Relaxed structures from a DFT study of gaseous AlBrI2; name: bromodiiodoaluminium

They can include metastable forms and fragments. An ion may have rearranged or come apart. Learned potentials proposed many of the starting structures.

The cation of AlBrI2 (1 Al, 1 Br and 2 I atoms, charge +1, doublet), relaxed in ωB97X-D3(BJ):
4
pbc="F F F"
Al 0.362 -0.103 0.041
Br 2.434 -0.682 0.272
I -1.268 1.374 1.146
I -1.529 -0.589 -1.459

The anion of AlBrI2 (1 Al, 1 Br and 2 I atoms, charge -1, doublet), relaxed in ωB97X-D3(BJ):
4
pbc="F F F"
Al -0.126 0.655 0.16
Br -2.206 -0.43 0.013
I 1.27 -0.585 1.928
I 1.062 0.36 -2.101
